Tetragonal K2CaH2Cl2 from first principles

This crystal was built from K2CaH2Br2 (P4/mmm; itself a randomly generated crystal) by replacing Br by Cl.

Method
Structure relaxed by PBE+D3(BJ) in the program ABINIT. Also run on that structure: the hybrid HSE06@PBE (GPAW) and MS2 (VASP).

Computing times, on virtual CPUs of a shared server
Method | k-points | One run
PBE+D3(BJ) (ABINIT) | 6×6×3 | 2 min on 6 CPUs
MS2 (VASP) | 6×6×3 | not given
HSE06@PBE (GPAW) | 3×3×2 | not given
One run is the wall time to compute the 7-atom cell from scratch, at fixed geometry with those k-points, plus any analysis of its bands, orbitals and charges, which differs between methods.

A machine-learned potential finds that this structure, once disturbed, distorts and gains at least 53 meV per atom. The HSE06@PBE k-mesh misses a band edge, which was reached by a step of 0.69 eV along the PBE+D3(BJ) bands.

Structure
The crystal is tetragonal (P4/mmm). Its primitive cell in extended XYZ format, in Å:
7
Lattice="4.4072 0 0 0 4.4072 0 0 0 9.3266" pbc="T T T"
H 2.204 0 4.663
H 0 2.204 4.663
K 2.204 2.204 2.433
K 2.204 2.204 6.894
Ca 0 0 4.663
Cl 0 0 1.937
Cl 0 0 7.39

K has 4 Cl at 3.16 and 4 H at 3.14 Å; Ca has 2 Cl at 2.73 and 4 H at 2.20 Å.

Properties
Property | Method and value
Band gap (eV) | PBE+D3(BJ) gives 3.49, HSE06@PBE gives 4.81, MS2 gives 4.05
Formation energy (eV/atom) | PBE+D3(BJ) gives −1.353
Volume per atom (Å³) | PBE+D3(BJ) gives 25.88

In PBE+D3(BJ) the gap is nearly direct; the valence edge is mainly H s; the conduction edge is mainly Ca d.

Stability
At 0 K, PBE+D3(BJ) in the program GPAW finds no imaginary vibration at the zone centre.